Relaxed structures from a DFT study of the gas-phase ligand exchange BBr3 + Si2H6 → BHBr2 + SiH3SiH2Br

They can include metastable forms and fragments. Learned potentials proposed many of the starting structures.

A free molecule (1 Br, 5 H and 2 Si atoms, singlet), relaxed in ωB97X-D3(BJ):
8
pbc="F F F"
Si -1.058 0.441 0.369
H -1.831 0.762 -0.859
H -0.759 1.693 1.11
H -1.861 -0.465 1.234
Si 0.94 -0.581 -0.237
H 1.797 -0.892 0.932
H 0.728 -1.819 -1.026
Br 2.044 0.862 -1.522
